Relaxed structures: P63/mmc AuSn(10-11) on P4/nmm Ba2OTe(001)

5 cells of AuSn(10-11) on 6 of Ba2OTe(001), with [2-1-1-3] along [110]; the film is strained by +4.0% and +0.5% in the plane and −2.7% along its normal. The learned potential PET-MAD placed the film on the substrate, for up to three pairs of terminations. DFT then relaxed up to 6 Å on each side of the interface, with the rest of the substrate held and the rest of the film rigid, and the same atoms of each slab alone.

The interface (40 Au, 48 Ba, 24 O, 40 Sn and 24 Te atoms), relaxed in r2SCAN+rVV10:
176
Lattice="5.0417 5.0417 0 -15.1252 15.1252 0 0 0 43.2" pbc="T T F"
Ba 0.003 2.524 7.02
Ba -5.038 7.565 7.02
Ba 0.003 7.565 7.02
Ba -10.08 12.607 7.02
Ba -5.038 12.607 7.02
Ba -10.08 17.649 7.02
Te -2.519 5.045 7.341
Te 2.523 5.045 7.341
Te -7.561 10.087 7.341
Te -2.519 10.087 7.341
Te -12.602 15.128 7.341
Te -7.561 15.128 7.341
O 0.005 2.526 9.4
O -5.037 7.567 9.4
O 0.005 7.567 9.4
O -10.079 12.609 9.4
O -5.037 12.609 9.4
O -10.079 17.651 9.4
Ba 2.514 2.521 10.301
Ba -0.006 5.042 10.306
Ba 5.036 5.042 10.306
Ba -2.528 7.563 10.301
Ba 2.514 7.563 10.301
Ba -5.048 10.083 10.306
Ba -0.006 10.083 10.306
Ba -7.57 12.605 10.301
Ba -2.528 12.605 10.301
Ba -10.089 15.125 10.306
Ba -5.048 15.125 10.306
Ba -7.57 17.646 10.301
O -2.521 5.042 11.182
O 2.521 5.042 11.182
O -7.563 10.084 11.182
O -2.521 10.084 11.182
O -12.604 15.125 11.182
O -7.563 15.125 11.182
Te 0 2.521 13.267
Te -5.042 7.563 13.267
Te 0 7.563 13.267
Te -10.084 12.604 13.267
Te -5.042 12.604 13.267
Te -10.084 17.646 13.267
Ba -2.521 5.042 13.621
Ba 2.521 5.042 13.621
Ba -7.563 10.084 13.621
Ba -2.521 10.084 13.621
Ba -12.604 15.125 13.621
Ba -7.563 15.125 13.621
Ba 0 2.521 16.935
Ba -5.042 7.563 16.935
Ba 0 7.563 16.935
Ba -10.084 12.604 16.935
Ba -5.042 12.604 16.935
Ba -10.084 17.646 16.935
Te -2.521 5.042 17.289
Te 2.521 5.042 17.289
Te -7.563 10.084 17.289
Te -2.521 10.084 17.289
Te -12.604 15.125 17.289
Te -7.563 15.125 17.289
O 0 2.521 19.374
O -5.042 7.563 19.374
O 0 7.563 19.374
O -10.084 12.604 19.374
O -5.042 12.604 19.374
O -10.084 17.646 19.374
Ba -2.523 12.597 20.189
Ba -10.108 15.114 20.248
Ba -0.001 0.01 20.256
Ba -2.481 2.539 20.279
Ba 2.5 2.515 20.285
Ba 0.031 5.038 20.26
Ba -4.983 5.055 20.255
Ba -2.496 7.592 20.254
Ba -5.038 10.081 20.27
Ba -7.585 12.555 20.276
Ba -5.099 15.103 20.284
Ba -7.579 17.616 20.282
O -2.466 10.125 21.149
O -2.473 5.08 21.181
O 2.53 5.066 21.166
O -7.604 10.018 21.157
O -12.609 15.076 21.161
O -7.611 15.056 21.199
Te -10.139 17.618 22.97
Te 0.038 2.537 23.147
Te -4.912 7.615 23.089
Te 0.042 7.644 23.09
Te -5.124 12.516 23.058
Te -10.15 12.5 23.297
Ba -2.392 5.066 23.643
Ba 2.543 5.103 23.619
Ba -7.609 9.907 23.599
Ba -2.473 10.207 23.594
Ba -12.65 15.098 23.625
Ba -7.65 15.041 23.667
Au -9.834 17.178 25.615
Au -4.123 7.97 25.725
Au -5.954 12.152 25.687
Sn 0.281 7.683 26.06
Au -10.72 11.943 26.078
Au -10.107 19.877 26.267
Au -2.484 3.708 26.827
Sn -10.187 14.854 26.85
Au 0.11 5.078 26.873
Au -1.818 9.214 26.946
Sn -8.12 11.1 26.942
Sn 2.638 3.781 27.017
Sn -6.278 6.923 26.971
Au -3.702 13.268 27.012
Sn -0.211 2.245 27.088
Au -12.75 16.03 27.058
Sn -4.386 10.382 27.162
Sn -12.923 13.179 27.175
Sn -6.217 14.492 27.161
Sn -2.432 6.413 27.251
Au -8.71 13.275 28.52
Au -4.738 5.11 28.634
Au 2.333 6.111 28.598
Au -6.679 9.221 28.647
Au -10.748 17.251 28.623
Sn 0.051 5.045 29.816
Sn -1.948 9.065 29.831
Sn -10.908 12.141 29.78
Sn -3.944 13.123 29.854
Au -6.495 14.414 29.941
Sn -13.025 16.119 29.899
Au -8.483 18.337 29.902
Au -0.476 2.219 29.968
Au -2.534 6.288 30.022
Au -4.505 10.33 29.994
Sn -3.1 3.398 30.18
Sn 3.987 4.423 30.203
Sn -5.133 7.453 30.225
Sn -7.145 11.564 30.19
Sn -9.146 15.531 30.202
Au 1.64 3.265 31.534
Au -0.376 7.299 31.534
Au -9.452 10.324 31.534
Au -2.393 11.332 31.534
Au -11.468 14.357 31.534
Sn -0.624 2.12 32.926
Sn -2.64 6.153 32.926
Sn -4.657 10.187 32.926
Sn -6.674 14.22 32.926
Sn -8.691 18.253 32.926
Au -3.277 3.323 33.06
Au 3.781 4.332 33.06
Au -5.294 7.357 33.06
Au -7.311 11.39 33.06
Au -9.327 15.424 33.06
Sn 1.144 5.535 33.199
Sn -7.931 8.56 33.199
Sn -0.873 9.569 33.199
Sn -9.948 12.594 33.199
Sn -11.965 16.627 33.199
Au -1.125 4.388 34.623
Au -3.141 8.421 34.623
Au -5.158 12.455 34.623
Au -14.233 15.48 34.623
Au -7.175 16.488 34.623
Sn 3.648 4.253 35.931
Sn -5.427 7.278 35.931
Sn 1.631 8.286 35.931
Sn -7.444 11.311 35.931
Sn -9.461 15.345 35.931
Au 1.236 5.569 35.969
Au -7.839 8.595 35.969
Au -0.781 9.603 35.969
Au -9.856 12.628 35.969
Au -11.873 16.661 35.969
Sn 0.598 2.728 36.212
Sn -1.419 6.761 36.212
Sn -3.435 10.795 36.212
Sn -12.51 13.82 36.212
Sn -5.452 14.828 36.212

The strained slab of P63/mmc AuSn(10-11) alone (40 Au and 40 Sn atoms), relaxed in r2SCAN+rVV10:
80
Lattice="5.0417 5.0417 0 -15.1252 15.1252 0 0 0 24" pbc="T T F"
Au -2.061 3.942 7.036
Au -4.078 7.976 7.036
Au -6.095 12.009 7.036
Au -8.112 16.042 7.036
Au -10.128 20.076 7.036
Sn 2.704 3.869 7.579
Sn -6.371 6.894 7.579
Sn 0.687 7.902 7.58
Sn -8.388 10.927 7.579
Sn -10.405 14.961 7.58
Au 0.29 5.175 7.841
Au -1.727 9.208 7.841
Au -10.803 12.233 7.841
Au -3.744 13.242 7.841
Au -12.819 16.267 7.841
Sn -0.193 2.358 8.118
Sn -2.21 6.392 8.118
Sn -4.227 10.425 8.118
Sn -13.302 13.45 8.118
Sn -6.243 14.458 8.118
Au -4.671 5.12 9.427
Au 2.387 6.129 9.427
Au -6.688 9.153 9.427
Au -8.704 13.187 9.427
Au -10.721 17.221 9.427
Sn 0.082 5.058 10.746
Sn -1.935 9.091 10.746
Sn -11.01 12.116 10.746
Sn -3.952 13.124 10.746
Sn -13.027 16.149 10.746
Au -0.515 2.219 10.903
Au -2.531 6.252 10.903
Au -4.548 10.285 10.903
Au -6.565 14.318 10.903
Au -8.582 18.352 10.903
Sn -3.138 3.387 11.03
Sn 3.92 4.395 11.03
Sn -5.155 7.42 11.03
Sn -7.171 11.453 11.03
Sn -9.188 15.487 11.03
Au 1.621 3.284 12.412
Au -0.396 7.318 12.412
Au -9.471 10.343 12.412
Au -2.412 11.351 12.412
Au -11.487 14.376 12.412
Sn -0.643 2.139 13.804
Sn -2.66 6.172 13.804
Sn -4.676 10.206 13.804
Sn -6.693 14.239 13.804
Sn -8.71 18.272 13.804
Au -3.296 3.342 13.938
Au 3.762 4.351 13.938
Au -5.313 7.376 13.938
Au -7.33 11.409 13.938
Au -9.346 15.443 13.938
Sn 1.125 5.554 14.077
Sn -7.95 8.579 14.077
Sn -0.892 9.588 14.077
Sn -9.967 12.613 14.077
Sn -11.984 16.646 14.077
Au -1.144 4.407 15.501
Au -3.16 8.44 15.501
Au -5.177 12.474 15.501
Au -14.252 15.499 15.501
Au -7.194 16.507 15.501
Sn 3.629 4.272 16.81
Au 1.217 5.588 16.847
Sn -5.447 7.297 16.81
Sn 1.612 8.305 16.81
Au -7.858 8.614 16.847
Au -0.8 9.622 16.847
Sn -7.463 11.33 16.81
Au -9.875 12.647 16.847
Sn -9.48 15.364 16.81
Au -11.892 16.68 16.847
Sn 0.579 2.747 17.09
Sn -1.438 6.78 17.09
Sn -3.454 10.814 17.09
Sn -12.529 13.839 17.09
Sn -5.471 14.847 17.09

The interface (40 Au, 48 Ba, 24 O, 40 Sn and 24 Te atoms), relaxed in r2SCAN+rVV10:
176
Lattice="5.0417 5.0417 0 -15.1252 15.1252 0 0 0 43.2" pbc="T T F"
Ba 0.003 2.524 6.779
Ba -5.038 7.565 6.779
Ba 0.003 7.565 6.779
Ba -10.08 12.607 6.779
Ba -5.038 12.607 6.779
Ba -10.08 17.649 6.779
Te -2.519 5.045 7.1
Te 2.523 5.045 7.1
Te -7.561 10.087 7.1
Te -2.519 10.087 7.1
Te -12.602 15.128 7.1
Te -7.561 15.128 7.1
O 0.005 2.526 9.159
O -5.037 7.567 9.159
O 0.005 7.567 9.159
O -10.079 12.609 9.159
O -5.037 12.609 9.159
O -10.079 17.651 9.159
Ba 2.514 2.521 10.06
Ba -0.006 5.042 10.065
Ba 5.036 5.042 10.065
Ba -2.528 7.563 10.06
Ba 2.514 7.563 10.06
Ba -5.048 10.083 10.065
Ba -0.006 10.083 10.065
Ba -7.57 12.605 10.06
Ba -2.528 12.605 10.06
Ba -10.089 15.125 10.065
Ba -5.048 15.125 10.065
Ba -7.57 17.646 10.06
O -2.521 5.042 10.941
O 2.521 5.042 10.941
O -7.563 10.084 10.941
O -2.521 10.084 10.941
O -12.604 15.125 10.941
O -7.563 15.125 10.941
Te 0 2.521 13.026
Te -5.042 7.563 13.026
Te 0 7.563 13.026
Te -10.084 12.604 13.026
Te -5.042 12.604 13.026
Te -10.084 17.646 13.026
Ba -2.521 5.042 13.38
Ba 2.521 5.042 13.38
Ba -7.563 10.084 13.38
Ba -2.521 10.084 13.38
Ba -12.604 15.125 13.38
Ba -7.563 15.125 13.38
Ba 0 2.521 16.694
Ba -5.042 7.563 16.694
Ba 0 7.563 16.694
Ba -10.084 12.604 16.694
Ba -5.042 12.604 16.694
Ba -10.084 17.646 16.694
Te -2.521 5.042 17.048
Te 2.521 5.042 17.048
Te -7.563 10.084 17.048
Te -2.521 10.084 17.048
Te -12.604 15.125 17.048
Te -7.563 15.125 17.048
O 0 2.521 19.133
O -5.042 7.563 19.133
O 0 7.563 19.133
O -10.084 12.604 19.133
O -5.042 12.604 19.133
O -10.084 17.646 19.133
Ba -2.498 2.527 20.033
Ba 2.524 2.531 20.041
Ba 0.021 5.037 20.023
Ba -5.019 5.056 20.016
Ba -7.545 7.563 19.999
Ba -2.518 7.583 20.01
Ba -5.019 10.075 20.025
Ba -7.584 12.573 19.987
Ba -15.09 15.14 20.045
Ba -10.093 15.109 20.002
Ba -5.063 15.124 20.028
Ba -7.556 17.63 20.069
O -2.497 5.071 20.892
O 2.555 5.051 20.903
O -7.55 10.067 20.881
O -2.487 10.095 20.931
O -7.59 15.068 20.902
O -12.573 15.134 20.95
Te -5.008 7.602 22.869
Te -10.148 12.493 22.917
Te 0.026 2.549 22.966
Te 0.056 7.587 23.048
Te -5.011 12.59 23.011
Te -9.996 17.678 23.063
Ba -2.522 5.131 23.323
Ba 2.554 5.059 23.348
Ba -7.526 10.054 23.311
Ba -7.652 14.994 23.335
Ba -2.459 10.131 23.364
Ba -12.496 15.125 23.396
Au -9.872 17.345 25.994
Sn -5.206 12.435 26.13
Sn 0.67 7.623 26.177
Sn -3.264 8.202 26.31
Sn -6.998 16.777 26.323
Sn -1.114 4.218 26.419
Sn -14.402 15.714 26.358
Au -3.88 5.248 26.533
Au 3.03 6.279 26.521
Sn -6.191 6.793 26.497
Au -5.811 9.517 26.471
Au -7.808 13.386 26.511
Sn 2.83 3.477 26.623
Sn -10.2 14.685 26.566
Sn -8.289 10.714 26.652
Au -3.495 10.755 27.745
Au -1.466 6.681 27.817
Au -12.669 13.95 27.804
Au -5.608 14.825 27.805
Au 0.446 2.716 28.101
Sn -9.84 17.674 28.872
Sn -3.741 5.683 29.276
Sn 3.197 6.629 29.308
Au -6.403 6.847 29.343
Sn -5.773 9.692 29.264
Sn -7.8 13.725 29.278
Au 2.767 3.76 29.392
Au 0.601 7.934 29.359
Au -8.424 10.863 29.406
Au -10.399 14.905 29.372
Sn -2.016 9.015 29.495
Sn -3.984 13.055 29.542
Sn 0.087 5.061 29.612
Sn -11.042 12.079 29.559
Sn -13.069 16.057 29.609
Au -2.283 3.874 30.927
Au 4.775 4.882 30.927
Au -4.3 7.907 30.927
Au -6.317 11.94 30.927
Au -8.333 15.974 30.927
Sn 2.476 3.727 32.255
Sn -6.599 6.752 32.255
Sn 0.46 7.761 32.255
Sn -8.615 10.786 32.255
Sn -10.632 14.819 32.255
Au -0.18 4.927 32.462
Au -2.197 8.96 32.462
Au -11.272 11.985 32.462
Au -4.213 12.994 32.462
Au -13.289 16.019 32.462
Sn -0.764 2.111 32.587
Sn -2.78 6.144 32.587
Sn -4.797 10.178 32.587
Sn -6.814 14.211 32.587
Sn -8.83 18.244 32.587
Au 1.992 6.007 33.881
Au -7.083 9.032 33.881
Au -0.025 10.04 33.881
Au -9.1 13.066 33.881
Au -11.116 17.099 33.881
Sn -0.444 4.78 35.221
Sn -2.461 8.814 35.221
Sn -11.536 11.839 35.221
Sn -4.478 12.847 35.221
Sn -13.553 15.872 35.221
Au -0.999 1.986 35.48
Au -3.016 6.019 35.48
Au -5.032 10.053 35.48
Au -7.049 14.086 35.48
Au -9.066 18.119 35.48
Sn 3.594 4.282 35.708
Sn -5.481 7.307 35.708
Sn 1.578 8.316 35.708
Sn -7.497 11.341 35.708
Sn -9.514 15.374 35.708
Au 1.341 3.15 36.428
Au -0.676 7.184 36.428
Au -9.751 10.209 36.428
Au -2.693 11.217 36.428
Au -11.768 14.242 36.428

The strained slab of P63/mmc AuSn(10-11) alone (40 Au and 40 Sn atoms), relaxed in r2SCAN+rVV10:
80
Lattice="5.0417 5.0417 0 -15.1252 15.1252 0 0 0 24" pbc="T T F"
Sn -1.03 4.276 6.924
Sn -3.047 8.309 6.924
Sn -5.065 12.341 6.924
Sn -14.139 15.367 6.924
Sn -7.081 16.374 6.924
Sn 2.957 3.419 7.188
Au -3.725 5.111 7.181
Au 3.333 6.12 7.181
Sn -6.118 6.444 7.189
Sn 0.94 7.452 7.188
Au -5.743 9.145 7.181
Sn -8.135 10.478 7.188
Au -7.759 13.179 7.181
Sn -10.152 14.511 7.188
Au -9.776 17.212 7.181
Au 0.569 2.577 8.477
Au -1.448 6.61 8.477
Au -3.465 10.643 8.477
Au -12.54 13.668 8.477
Au -5.481 14.676 8.477
Sn -3.71 5.555 9.909
Sn 3.348 6.563 9.909
Sn -5.727 9.588 9.909
Sn -7.744 13.621 9.909
Sn -9.761 17.655 9.909
Au 2.753 3.699 10.026
Au -6.322 6.724 10.026
Au 0.736 7.732 10.026
Au -8.339 10.758 10.026
Au -10.356 14.791 10.026
Sn 0.113 4.869 10.177
Sn -1.903 8.902 10.177
Sn -10.979 11.927 10.177
Sn -3.92 12.935 10.177
Sn -12.995 15.96 10.176
Au -2.224 3.79 11.585
Au -4.24 7.823 11.585
Au -6.257 11.857 11.585
Au -8.274 15.89 11.585
Au -10.29 19.923 11.585
Sn 2.536 3.644 12.912
Sn -6.539 6.669 12.912
Sn 0.519 7.677 12.912
Sn -8.556 10.702 12.912
Sn -10.572 14.735 12.912
Au -0.12 4.843 13.119
Au -2.137 8.876 13.119
Au -11.212 11.901 13.119
Au -4.154 12.91 13.119
Au -13.229 15.935 13.119
Sn -0.704 2.027 13.244
Sn -2.721 6.06 13.244
Sn -4.737 10.094 13.244
Sn -6.754 14.127 13.244
Sn -8.771 18.16 13.244
Au 2.052 5.923 14.539
Au -7.023 8.948 14.539
Au 0.035 9.957 14.539
Au -9.04 12.982 14.539
Au -11.057 17.015 14.539
Sn -0.384 4.696 15.878
Sn -2.401 8.73 15.878
Sn -11.476 11.755 15.878
Sn -4.418 12.763 15.878
Sn -13.493 15.788 15.878
Au -0.939 1.902 16.138
Au -2.956 5.936 16.138
Au -4.973 9.969 16.138
Au -6.989 14.002 16.138
Au -9.006 18.036 16.138
Sn 3.654 4.199 16.366
Sn -5.421 7.223 16.366
Sn 1.637 8.232 16.366
Sn -7.438 11.257 16.366
Sn -9.454 15.29 16.366
Au 1.4 3.067 17.086
Au -0.616 7.1 17.086
Au -9.691 10.125 17.086
Au -2.633 11.133 17.086
Au -11.708 14.158 17.086
